Relaxed structures from a DFT study of an ordered monolayer of the phosphonic acid C12H27O3P (R-PO(OH)2 → RPO3* + H2, R = dodecyl) on bare Cu(100)

They can include metastable forms, forms that only their symmetry keeps from distorting, and reference structures, such as a clean host or a free molecule. Many lattices were held, and may come from another functional. Learned potentials proposed many of the starting structures, and made any amorphous part.

A slab (24 C, 24 Cu, 50 H, 6 O and 2 P atoms), relaxed in rev-vdW-DF2 with the first 12 atoms held:
106
Lattice="5.035 0 0 0 7.5525 0 0 0 42" pbc="T T F"
Cu 1.259 1.259 1
Cu 3.776 1.259 1
Cu 1.259 3.776 1
Cu 3.776 3.776 1
Cu 1.259 6.294 1
Cu 3.776 6.294 1
Cu 0 0 2.78
Cu 2.518 0 2.78
Cu 0 2.518 2.78
Cu 2.518 2.518 2.78
Cu 0 5.035 2.78
Cu 2.518 5.035 2.78
Cu 1.239 3.733 4.65
Cu 3.79 3.737 4.636
Cu 1.259 6.299 4.57
Cu 3.78 6.306 4.568
Cu 1.25 1.281 4.661
Cu 3.775 1.297 4.672
Cu 2.543 5.057 6.307
Cu 0.055 0.048 6.395
Cu 0.005 5.133 6.356
Cu 2.467 7.464 6.406
Cu 2.47 2.496 6.553
Cu 4.987 2.548 6.772
O 2.619 3.987 7.918
O 3.97 6.896 7.855
O 0.14 4.178 8.007
O 2.234 1.11 8.053
O 4.668 1.684 8.539
P 3.58 0.625 8.707
P 1.436 4.538 8.82
O 1.527 6.005 9.088
H 1.232 2.551 10.134
C 3.343 0.261 10.448
C 1.476 3.602 10.36
H 2.661 6.951 10.471
H 3.589 3.166 10.555
H 0.172 6.747 10.735
H 2.795 1.124 10.862
H 0.656 4.014 10.974
H 3.161 4.805 11.035
C 2.821 3.754 11.089
C 4.636 0.005 11.221
H 0.251 0.898 11.175
H 2.249 2.337 12.637
C 2.731 3.333 12.56
H 3.714 6.31 12.737
C 4.352 7.213 12.683
H 4.734 2.546 12.795
H 1.177 6.163 13.03
H 2.052 4.027 13.092
H 3.761 0.47 13.153
H 4.591 4.264 13.171
C 4.078 3.289 13.284
H 1.243 0.336 13.386
C 0.597 6.993 13.483
C 3.949 2.957 14.772
H 3.386 2.01 14.889
H 0.863 2.048 15.024
C 0.359 6.706 14.963
H 4.777 5.794 15.072
H 3.331 3.731 15.267
H 2.258 5.73 15.308
H 0.827 3.776 15.375
H 4.795 7.526 15.403
C 0.253 2.839 15.501
H 2.269 7.465 15.626
C 1.657 6.549 15.75
C 0.098 2.537 16.992
H 4.553 1.601 17.12
C 1.445 6.281 17.238
H 2.033 1.61 17.288
H 0.846 5.358 17.366
H 4.52 3.331 17.464
H 2.011 3.344 17.608
H 3.365 5.341 17.578
C 1.424 2.415 17.742
H 0.835 7.095 17.674
H 3.348 7.078 17.883
C 2.752 6.154 18.017
C 1.244 2.139 19.234
H 0.656 1.209 19.367
C 2.547 5.891 19.507
H 3.174 1.215 19.566
H 1.961 4.962 19.638
H 0.628 2.944 19.682
H 3.145 2.95 19.881
H 4.478 4.976 19.86
H 1.926 6.699 19.938
C 2.557 2.021 20.007
H 4.439 6.714 20.161
C 3.852 5.783 20.293
C 2.353 1.747 21.497
H 1.771 0.813 21.617
C 3.642 5.517 21.783
H 4.302 0.842 21.87
H 1.724 2.546 21.932
H 3.062 4.585 21.904
H 4.235 2.579 22.22
H 0.563 4.626 22.159
H 3.013 6.319 22.211
C 3.662 1.641 22.277
H 0.481 6.362 22.514
C 4.948 5.419 22.567
H 3.484 1.42 23.342
H 4.77 5.194 23.63

A slab (24 C, 24 Cu, 50 H, 6 O and 2 P atoms), relaxed in rev-vdW-DF2 with the first 12 atoms held:
106
Lattice="5.035 0 0 0 7.5525 0 0 0 42" pbc="T T F"
Cu 1.259 1.259 1
Cu 3.776 1.259 1
Cu 1.259 3.776 1
Cu 3.776 3.776 1
Cu 1.259 6.294 1
Cu 3.776 6.294 1
Cu 0 0 2.78
Cu 2.518 0 2.78
Cu 0 2.518 2.78
Cu 2.518 2.518 2.78
Cu 0 5.035 2.78
Cu 2.518 5.035 2.78
Cu 3.719 1.284 4.65
Cu 1.256 3.714 4.63
Cu 3.821 3.712 4.612
Cu 1.29 6.345 4.606
Cu 3.762 6.326 4.572
Cu 1.238 1.27 4.683
Cu 2.585 4.969 6.236
Cu 4.971 0.114 6.333
Cu 0.017 5.191 6.297
Cu 2.479 2.392 6.565
Cu 5.015 2.678 6.761
Cu 2.261 7.213 6.974
O 2.58 3.933 7.903
O 0.125 4.462 8.043
O 4.284 7.126 8.041
O 2.45 1.253 8.239
O 4.869 1.984 8.602
P 1.501 4.725 8.724
P 3.854 0.866 8.811
O 1.846 6.206 8.756
H 1.077 3.018 10.272
C 1.448 4.05 10.39
C 3.711 0.485 10.563
H 3.53 3.489 10.554
H 3.049 7.158 10.614
H 0.585 7.019 10.65
H 0.678 4.62 10.941
H 3.179 1.323 11.044
C 2.792 4.083 11.124
H 3.191 5.114 11.144
C 0.031 0.227 11.229
H 0.646 1.143 11.174
H 2.151 2.567 12.532
C 2.655 3.553 12.554
H 4.648 2.731 12.749
H 4.337 6.407 12.733
C 4.923 7.344 12.687
H 1.839 6.416 12.812
H 1.974 4.213 13.126
H 4.328 0.538 13.246
C 3.98 3.418 13.303
H 4.501 4.394 13.316
H 1.802 0.539 13.358
C 1.231 7.142 13.386
H 3.255 1.956 14.723
C 3.803 2.918 14.737
C 1.103 6.671 14.833
H 0.731 2.028 14.943
H 0.56 5.707 14.856
H 3.092 5.825 14.971
H 3.153 3.619 15.294
H 0.468 7.379 15.399
C 0.083 2.737 15.494
H 0.636 3.695 15.504
C 2.444 6.513 15.548
H 2.974 7.486 15.549
H 4.372 1.29 16.918
C 4.927 2.249 16.929
H 1.789 5.029 16.974
C 2.309 6.006 16.983
H 1.853 1.357 17.145
H 4.308 5.188 17.144
H 4.278 2.958 17.477
H 1.649 6.686 17.554
C 1.202 2.064 17.693
H 1.755 3.023 17.709
C 3.641 5.86 17.717
H 4.156 6.84 17.741
H 0.456 0.608 19.104
C 1.001 1.572 19.125
H 2.973 4.352 19.112
C 3.484 5.334 19.143
H 0.453 4.534 19.333
H 2.973 0.709 19.361
H 0.337 2.273 19.666
H 2.806 6.001 19.709
C 2.301 1.398 19.908
H 2.837 2.365 19.948
C 4.802 5.19 19.902
H 0.271 6.174 19.95
C 2.084 0.876 21.329
H 4.137 3.649 21.254
C 4.626 4.638 21.317
H 1.572 7.451 21.274
H 1.63 3.895 21.535
H 4.1 0.088 21.598
H 1.39 1.548 21.864
H 3.925 5.282 21.878
C 3.378 0.73 22.127
C 0.903 4.509 22.088
H 3.862 1.707 22.283
H 1.366 5.495 22.256
H 3.196 0.288 23.119
H 0.75 4.043 23.075

A slab (24 C, 24 Cu, 50 H, 6 O and 2 P atoms), relaxed in rev-vdW-DF2 with the first 12 atoms held:
106
Lattice="5.035 0 0 0 7.5525 0 0 0 42" pbc="T T F"
Cu 1.259 1.259 1
Cu 3.776 1.259 1
Cu 1.259 3.776 1
Cu 3.776 3.776 1
Cu 1.259 6.294 1
Cu 3.776 6.294 1
Cu 0 0 2.78
Cu 2.518 0 2.78
Cu 0 2.518 2.78
Cu 2.518 2.518 2.78
Cu 0 5.035 2.78
Cu 2.518 5.035 2.78
Cu 1.265 3.75 4.566
Cu 3.779 3.762 4.564
Cu 1.243 6.333 4.623
Cu 3.752 6.345 4.641
Cu 1.263 1.228 4.695
Cu 3.793 1.234 4.663
Cu 2.436 4.967 6.326
Cu 0.047 5.109 6.313
Cu 2.582 2.515 6.428
Cu 0.066 2.623 6.405
Cu 2.414 7.432 6.625
Cu 4.92 0.013 6.705
O 3.915 4.124 7.625
O 2.554 1.309 7.987
O 0.082 1.547 8.017
O 2.258 5.882 8.204
O 4.727 6.406 8.335
P 3.65 5.352 8.635
P 1.357 1.808 8.905
O 1.489 3.237 9.322
H 1.108 7.234 9.944
H 3.763 3.62 10.161
C 1.285 0.7 10.322
C 3.804 4.71 10.311
H 4.832 4.952 10.627
H 2.289 0.725 10.783
H 4.266 1.115 10.846
H 1.764 5.117 10.868
C 0.222 1.129 11.338
C 2.755 5.123 11.345
H 0.399 2.176 11.647
H 2.942 6.149 11.708
H 2.539 3.127 12.113
H 0.008 6.731 12.247
C 2.754 4.136 12.515
C 0.21 0.219 12.565
H 1.223 0.199 13.011
H 3.768 4.076 12.957
H 3.224 0.668 13.201
H 0.733 4.529 13.165
C 4.24 0.624 13.64
C 1.746 4.473 13.61
H 4.458 1.652 13.988
H 1.952 5.484 14.013
H 1.524 2.451 14.351
H 4.038 6.189 14.464
C 1.743 3.459 14.754
C 4.245 7.215 14.826
H 2.761 3.391 15.185
H 0.23 7.173 15.256
H 4.764 3.842 15.445
H 2.232 0.067 15.509
C 3.254 0.018 15.932
C 0.751 3.793 15.867
H 3.469 1.035 16.312
H 0.961 4.809 16.255
H 0.558 1.778 16.637
H 3.059 5.559 16.705
C 0.781 2.792 17.021
C 3.283 6.573 17.089
H 1.81 2.735 17.426
H 4.313 6.515 17.493
H 3.819 3.176 17.766
H 1.288 6.957 17.834
C 4.853 3.131 18.158
C 2.322 6.912 18.226
H 0.037 4.15 18.535
H 2.542 0.378 18.603
H 4.671 1.123 18.948
H 2.142 4.903 19.014
C 4.92 2.137 19.317
C 2.389 5.917 19.384
H 0.93 2.072 19.678
H 3.434 5.853 19.746
H 2.96 2.544 20.145
H 0.427 6.327 20.202
C 4.01 2.493 20.492
C 1.476 6.273 20.554
H 4.255 3.512 20.849
H 1.72 7.292 20.913
H 3.825 0.5 21.306
H 1.29 4.28 21.368
C 4.116 1.508 21.656
C 1.572 5.289 21.72
H 0.14 1.422 21.961
H 2.628 5.208 22.039
H 2.203 1.992 22.593
H 4.683 5.775 22.628
C 3.269 1.903 22.865
C 0.708 5.685 22.917
H 3.587 2.879 23.268
H 1.02 6.661 23.324
H 3.348 1.161 23.675
H 0.774 4.944 23.729

A slab (24 C, 28 Cu, 50 H, 6 O and 2 P atoms), relaxed in rev-vdW-DF2 with the first 14 atoms held:
110
Lattice="-7.5525 2.5175 0 -2.5175 -5.035 0 0 0 42" pbc="T T F"
Cu -3.776 -3.776 1
Cu -8.811 -1.259 1
Cu -6.294 -1.259 1
Cu -3.776 -1.259 1
Cu -1.259 -1.259 1
Cu -6.294 1.259 1
Cu -3.776 1.259 1
Cu -7.553 -2.517 2.78
Cu -5.035 -2.518 2.78
Cu -2.518 -2.518 2.78
Cu -7.553 0 2.78
Cu -5.035 0 2.78
Cu -2.518 0 2.78
Cu 0 0 2.78
Cu -6.306 -3.761 4.614
Cu -3.761 -3.78 4.616
Cu -3.781 -1.265 4.603
Cu -1.238 -1.27 4.644
Cu -8.799 -1.264 4.654
Cu -6.313 -1.253 4.654
Cu -6.304 1.263 4.652
Cu -4.959 -2.563 6.432
Cu -2.531 -2.516 6.432
Cu -5.011 -0.009 6.42
Cu -2.574 0.036 6.368
Cu -2.506 -4.989 6.471
Cu -7.558 -2.57 6.474
Cu -7.576 0.003 6.588
O -6.108 -0.141 8.02
O -1.53 -2.376 8.098
O -4.759 -2.283 8.348
O -0.224 -0.204 8.343
O -2.791 -0.148 8.271
O -7.326 -2.357 8.352
P -6.061 -1.552 8.733
P -1.536 -0.929 8.725
H -5.98 0.94 10.413
C -6.114 -1.224 10.507
C -1.587 -1.086 10.521
H -4.43 0.149 10.656
H -4.445 -3.999 10.782
H -2.595 -1.454 10.786
H -7.182 -1.265 10.786
H -8.415 0.653 10.816
H -2.756 -4.48 10.917
H -5.625 -2.079 11.007
C -5.494 0.107 10.953
C -1.266 0.254 11.197
H -8.258 -2.598 12.507
C -5.644 0.276 12.467
H -6.707 0.128 12.743
C -1.403 0.212 12.719
H -6.631 -3.25 12.751
H -4.127 -2.68 12.921
H -5.09 -0.533 12.984
H -2.447 -0.041 12.993
C -5.178 1.626 13.01
H -2.472 -3.265 13.114
H -0.774 -0.603 13.13
C -3.526 -3.497 13.369
C -5.354 1.746 14.524
H -8.019 -1.13 14.604
H -6.379 -1.749 14.834
H -6.414 1.56 14.786
C -3.7 -3.468 14.887
H -3.893 -1.319 15.037
H -4.778 0.94 15.022
H -4.755 -3.69 15.141
C -7.439 -1.938 15.094
H -3.1 -4.28 15.345
H -2.241 -1.909 15.253
C -3.298 -2.129 15.506
C -7.615 -1.841 16.609
H -7.787 0.315 16.706
H -8.672 -2.044 16.87
H -6.141 -0.288 16.937
C -3.481 -2.071 17.022
H -7.026 -2.644 17.096
H -3.668 0.081 17.15
C -7.2 -0.49 17.192
H -4.538 -2.284 17.273
H -2.019 -0.512 17.375
H -2.888 -2.88 17.495
C -3.076 -0.726 17.627
C -7.383 -0.407 18.708
H -7.569 1.747 18.813
H -8.44 -0.62 18.961
C -3.263 -0.659 19.142
H -5.922 1.154 19.055
H -6.79 -1.209 19.19
H -5.981 -3.544 19.276
C -6.981 0.944 19.301
H -4.321 -0.874 19.391
H -4.327 -4.126 19.485
H -2.671 -1.465 19.619
C -2.864 0.687 19.746
C -7.176 1.026 20.816
H -2.343 -4.357 20.932
H -8.232 0.803 21.059
H -8.241 -2.427 21.204
H -6.58 0.23 21.303
C -3.036 0.752 21.264
C -9.304 -2.649 21.393
H -5.749 -2.115 21.419
H -4.09 0.534 21.52
H -4.089 -2.707 21.64
H -2.438 -0.052 21.732
C -5.147 -2.932 21.852
H -9.468 -2.604 22.482
H -5.285 -2.904 22.945

A slab (24 C, 28 Cu, 50 H, 6 O and 2 P atoms), relaxed in rev-vdW-DF2 with the first 14 atoms held:
110
Lattice="-7.5525 2.5175 0 -2.5175 -5.035 0 0 0 42" pbc="T T F"
Cu -3.776 -3.776 1
Cu -8.811 -1.259 1
Cu -6.294 -1.259 1
Cu -3.776 -1.259 1
Cu -1.259 -1.259 1
Cu -6.294 1.259 1
Cu -3.776 1.259 1
Cu -7.553 -2.517 2.78
Cu -5.035 -2.518 2.78
Cu -2.518 -2.518 2.78
Cu -7.553 0 2.78
Cu -5.035 0 2.78
Cu -2.518 0 2.78
Cu 0 0 2.78
Cu -3.789 -3.765 4.636
Cu -1.274 -1.29 4.617
Cu -8.809 -1.235 4.62
Cu -6.282 -1.209 4.627
Cu -6.304 1.227 4.638
Cu -3.759 1.236 4.616
Cu -3.777 -1.262 4.66
Cu -7.482 -2.486 6.277
Cu -0.076 -0.02 6.318
Cu -2.493 -2.606 6.515
Cu -5.034 -2.536 6.457
Cu -2.526 0.051 6.473
Cu -5.054 0.089 6.55
Cu -7.53 0.021 6.697
O -2.668 -1.215 7.93
O -5.19 -1.269 8.013
O -8.637 -1.1 7.982
O -7.399 -3.308 8.137
O -7.421 1.722 8.13
P -8.669 -2.542 8.613
P -3.891 -1.567 8.897
O -3.866 -2.985 9.375
H -3.526 0.626 9.745
C -3.755 -0.343 10.217
C -8.729 -2.357 10.397
H -7.413 -0.642 10.47
H -9.662 -1.792 10.586
H -6.586 -2.194 10.702
H -1.72 -0.936 10.669
H -4.736 -0.263 10.716
H -6.323 1.67 10.835
C -7.501 -1.631 10.961
C -2.656 -0.724 11.219
H -4.552 -3.753 11.685
H -2.937 -1.659 11.74
C -2.408 0.396 12.232
C -7.584 -1.454 12.48
H -6.168 0.179 12.604
H -8.472 -0.842 12.733
H -3.369 0.69 12.699
H -5.446 -1.427 12.801
H -0.474 -0.346 12.875
H -7.744 -2.443 12.954
C -6.328 -0.814 13.071
C -1.421 0.005 13.332
H -3.2 -3.04 13.743
H -1.823 -0.86 13.897
C -3.639 -3.889 14.304
C -6.376 -0.643 14.589
H -4.591 -3.511 14.729
H -4.913 0.948 14.685
H -4.232 -0.672 14.889
H -7.241 -0.009 14.863
H -9.307 -2.161 15.023
H -6.556 -1.63 15.062
C -5.096 -0.035 15.164
C -2.7 -4.283 15.443
H -1.928 -2.3 15.826
H -0.635 -0.083 16.015
C -2.388 -3.131 16.397
C -5.13 0.146 16.681
H -6.169 -3.311 16.767
H -3.335 -2.729 16.809
H -2.987 0.097 16.979
H -5.988 0.791 16.954
H -8.067 -1.409 17.141
H -5.32 -0.835 17.161
C -3.844 0.745 17.25
C -9.015 -1.005 17.549
H -8.231 0.975 17.927
H -9.478 -1.833 18.122
C -8.707 0.153 18.498
C -3.881 0.93 18.767
H -4.912 -2.535 18.866
H -2.104 -1.953 18.892
H -7.252 -3.453 19.035
H -4.255 -4.165 19.07
H -4.082 -0.048 19.247
C -5.111 -3.516 19.343
H -6.845 -0.636 19.273
C -7.801 -0.238 19.666
H -7.029 1.739 20.061
H -8.268 -1.07 20.23
C -7.511 0.918 20.624
C -5.146 -3.337 20.861
H -3.644 -1.759 20.98
H -0.915 -1.192 21.001
H -6 -2.687 21.13
H -2.99 -3.399 21.195
H -2.829 0.72 21.338
C -3.852 -2.748 21.422
H -5.653 0.124 21.449
C -6.624 0.511 21.8
H -7.102 -0.283 22.397
H -3.899 -2.622 22.515
H -6.422 1.36 22.472

A slab (24 C, 28 Cu, 50 H, 6 O and 2 P atoms), relaxed in rev-vdW-DF2 with the first 14 atoms held:
110
Lattice="-7.5525 2.5175 0 -2.5175 -5.035 0 0 0 42" pbc="T T F"
Cu -3.776 -3.776 1
Cu -8.811 -1.259 1
Cu -6.294 -1.259 1
Cu -3.776 -1.259 1
Cu -1.259 -1.259 1
Cu -6.294 1.259 1
Cu -3.776 1.259 1
Cu -7.553 -2.517 2.78
Cu -5.035 -2.518 2.78
Cu -2.518 -2.518 2.78
Cu -7.553 0 2.78
Cu -5.035 0 2.78
Cu -2.518 0 2.78
Cu 0 0 2.78
Cu -3.782 -3.791 4.587
Cu -8.789 -1.226 4.633
Cu -3.779 -1.246 4.619
Cu -1.254 -1.23 4.628
Cu -3.81 1.207 4.62
Cu -6.29 -1.247 4.658
Cu -6.291 1.243 4.659
Cu -5.067 -2.712 6.3
Cu -2.621 -4.943 6.378
Cu -2.496 -2.407 6.36
Cu -7.542 -2.522 6.451
Cu -7.531 0.012 6.492
Cu -4.85 -0.1 6.572
Cu -2.374 -0.002 7.384
O -8.968 -2.275 7.93
O -5.24 -1.755 8.008
O -2.707 -1.88 8.228
O -4.762 0.97 8.305
O -7.284 0.374 8.371
P -6.196 1.407 8.713
P -4.07 -2.389 8.829
O -4.199 -3.92 8.851
H -3.785 -0.691 10.444
H -0.815 -0.183 10.433
C -4.093 -1.751 10.512
C -6.272 1.78 10.481
H -8.354 -2.246 10.591
H -6.206 -1.331 10.624
H -8.071 0.693 11.012
H -5.599 1.077 11.004
H -3.299 -2.288 11.064
C -7.693 1.732 11.063
H -5.769 -2.955 11.168
C -5.45 -1.897 11.2
H -2.303 -4.269 12.527
C -0.18 -0.27 12.503
H -2.262 0.326 12.496
C -5.415 -1.411 12.648
H -7.495 -0.836 12.739
H -5.018 -0.376 12.682
H -1.986 -1.312 13.102
C -1.579 -0.281 13.123
H -7.047 1.652 13.138
H -4.695 -2.025 13.225
H -7.18 -2.481 13.297
C -6.782 -1.448 13.325
H -3.701 -3.762 14.577
C -1.595 0.244 14.56
H -3.671 0.863 14.607
C -6.759 -0.95 14.768
H -8.83 -0.332 14.825
H -6.338 0.075 14.796
H -3.396 -0.782 15.191
H -0.904 -0.364 15.177
C -2.978 0.244 15.211
H -8.554 -1.975 15.41
H -6.064 -1.575 15.363
C -8.135 -0.949 15.428
H -5.063 -3.251 16.671
C -2.963 0.758 16.651
H -5.038 1.375 16.727
H -2.637 -2.334 16.934
C -8.115 -0.433 16.865
H -7.698 0.594 16.88
H -4.753 -0.27 17.305
H -2.265 0.141 17.251
C -4.337 0.757 17.322
H -2.352 -3.976 17.522
C -1.936 -2.948 17.533
H -7.416 -1.048 17.465
H -6.416 -2.737 18.778
C -4.307 1.268 18.762
H -6.387 1.865 18.859
C -1.903 -2.429 18.969
H -1.497 -1.398 18.977
H -3.982 -1.833 19.07
H -6.08 0.223 19.433
H -3.597 0.656 19.352
C -5.673 1.254 19.447
H -3.673 -3.474 19.643
H -8.742 -0.519 19.56
C -3.267 -2.443 19.656
H -7.761 -2.237 20.897
C -5.639 1.764 20.888
H -0.187 -0.174 21.017
C -3.229 -1.933 21.097
H -2.844 -0.896 21.105
H -5.338 -1.391 21.226
H -4.919 1.16 21.47
H -7.404 0.702 21.608
C -7.007 1.73 21.568
H -2.499 -2.531 21.675
H -4.971 -3.02 21.832
C -4.593 -1.985 21.782
H -6.958 2.111 22.6
H -4.551 -1.593 22.81

A slab (12 C, 16 Cu, 25 H, 3 O and 1 P atoms), relaxed in rev-vdW-DF2 with the first 8 atoms held:
57
Lattice="2.5175 5.035 0 -5.035 0 0 0 0 42" pbc="T T F"
Cu -3.776 1.259 1
Cu -1.259 1.259 1
Cu -1.259 3.776 1
Cu 1.259 3.776 1
Cu -2.518 0 2.78
Cu 0 0 2.78
Cu -2.518 2.518 2.78
Cu 0 2.518 2.78
Cu -3.785 1.261 4.629
Cu -1.24 1.26 4.635
Cu -1.261 3.769 4.642
Cu 1.253 3.779 4.641
Cu -2.505 2.53 6.442
Cu 0.008 5.021 6.436
Cu -0.021 2.577 6.482
Cu 2.488 4.977 6.455
O -2.572 1.254 7.96
O 0.309 2.543 8.406
O -2.216 4.992 8.364
P -3.962 1.242 8.737
H -1.754 2.418 10.192
C -3.513 1.179 10.477
H -3.014 0.2 10.604
C -2.584 2.319 10.915
H -3.129 3.281 10.882
H -4.442 1.151 11.074
H -0.26 3.293 12.069
H -1.491 1.093 12.32
C -2.025 2.066 12.317
C -1.076 3.158 12.807
H -1.612 4.127 12.846
H -2.857 1.95 13.039
H 1.292 4.084 13.944
H 0.062 1.883 14.132
C -0.473 2.852 14.177
C 0.481 3.933 14.683
H -0.055 4.902 14.742
H -1.288 2.708 14.914
H -2.183 4.849 15.831
H -3.405 2.639 15.982
C 1.091 3.606 16.045
H -1.018 0.613 16.637
C 2.04 4.683 16.566
H 0.279 3.446 16.781
H -3.144 0.556 17.74
H -1.84 3.382 17.853
C -2.387 4.343 17.926
C -3.966 0.387 18.464
H 0.524 1.35 18.526
H 1.834 4.168 18.657
H -1.613 1.334 19.669
C -3.374 0.054 19.833
H -0.306 4.131 19.767
C -2.45 1.149 20.364
H -2.993 2.101 20.483
H -1.681 4.915 20.551
H -2.02 0.883 21.342

A slab (12 C, 16 Cu, 25 H, 3 O and 1 P atoms), relaxed in rev-vdW-DF2 with the first 8 atoms held:
57
Lattice="5.035 0 0 0 5.035 0 0 0 42" pbc="T T F"
Cu 1.259 1.259 1
Cu 3.776 1.259 1
Cu 1.259 3.776 1
Cu 3.776 3.776 1
Cu 0 0 2.78
Cu 2.518 0 2.78
Cu 0 2.518 2.78
Cu 2.518 2.518 2.78
Cu 1.255 1.274 4.624
Cu 3.776 1.261 4.629
Cu 1.262 3.756 4.625
Cu 3.776 3.775 4.639
Cu 4.951 0.01 6.406
Cu 2.513 5.008 6.437
Cu 2.596 2.533 6.46
Cu 0.019 2.563 6.494
O 1.146 5.017 7.915
O 2.721 1.905 8.306
O 0.211 2.326 8.423
P 1.346 1.347 8.718
H 4.698 4.549 10.075
C 1.356 0.822 10.44
H 2.176 0.086 10.509
C 0.027 0.188 10.874
H 4.304 0.982 10.996
H 1.629 1.683 11.076
H 3.444 3.229 11.814
H 0.92 3.613 11.994
C 0.178 4.415 12.164
C 3.905 3.793 12.65
H 3.188 4.595 12.913
H 0.602 0.018 12.965
H 2.263 1.744 13.57
H 4.776 2.037 13.561
C 4.095 2.862 13.846
C 2.791 2.277 14.385
H 2.117 3.1 14.693
H 4.612 3.408 14.66
H 3.66 0.49 15.243
H 1.151 0.223 15.32
C 3 1.321 15.559
C 1.701 0.75 16.125
H 1.043 1.58 16.445
H 3.549 1.848 16.366
H 2.57 3.992 16.97
H 0.061 3.739 17.077
C 1.919 4.826 17.295
C 0.623 4.264 17.875
H 2.48 0.313 18.096
H 5.008 0.063 18.2
H 1.488 2.472 18.721
H 3.997 2.222 18.855
C 0.844 3.308 19.049
C 4.576 2.759 19.626
H 1.409 3.833 19.841
H 3.937 3.573 20.006
H 4.759 2.058 20.456

A slab (12 C, 16 Cu, 25 H, 3 O and 1 P atoms), relaxed in rev-vdW-DF2 with the first 8 atoms held:
57
Lattice="2.5175 5.035 0 -5.035 0 0 0 0 42" pbc="T T F"
Cu -3.776 1.259 1
Cu -1.259 1.259 1
Cu -1.259 3.776 1
Cu 1.259 3.776 1
Cu -2.518 0 2.78
Cu 0 0 2.78
Cu -2.518 2.518 2.78
Cu 0 2.518 2.78
Cu -3.767 1.259 4.627
Cu -1.276 1.261 4.635
Cu -1.256 3.769 4.641
Cu 1.264 3.78 4.64
Cu -0.007 2.532 6.442
Cu 2.509 5.021 6.438
Cu -2.49 2.578 6.475
Cu 0.027 4.979 6.457
O 0.064 1.254 7.961
O -2.824 2.557 8.395
O -0.285 5.005 8.37
P -3.58 1.254 8.736
H -0.748 2.447 10.193
C -4.024 1.206 10.478
H -4.526 0.231 10.616
C 0.088 2.354 10.911
H 0.635 3.314 10.861
H -3.093 1.181 11.072
H -2.227 3.34 12.073
H -0.989 1.145 12.341
C -0.459 2.118 12.32
C -1.406 3.214 12.806
H -0.87 4.184 12.831
H 0.381 2.013 13.036
H 1.269 4.147 13.958
H -2.528 1.95 14.155
C -1.995 2.922 14.186
C -2.948 4.005 14.691
H -2.414 4.975 14.736
H -1.173 2.788 14.916
H -0.279 4.919 15.857
H 0.954 2.719 16.012
C 1.491 3.688 16.062
H -1.437 0.7 16.635
C 0.543 4.767 16.583
H -2.724 3.537 16.791
H -4.337 0.632 17.786
H -0.585 3.473 17.901
C -0.044 4.439 17.956
C -3.499 0.482 18.495
H -2.963 1.451 18.533
H 0.782 4.278 18.676
H -0.806 1.415 19.737
H -2.082 4.231 19.841
C -4.059 0.161 19.882
C 0.049 1.253 20.415
H 0.582 2.214 20.505
H -3.219 0.009 20.585
H -0.353 0.998 21.408
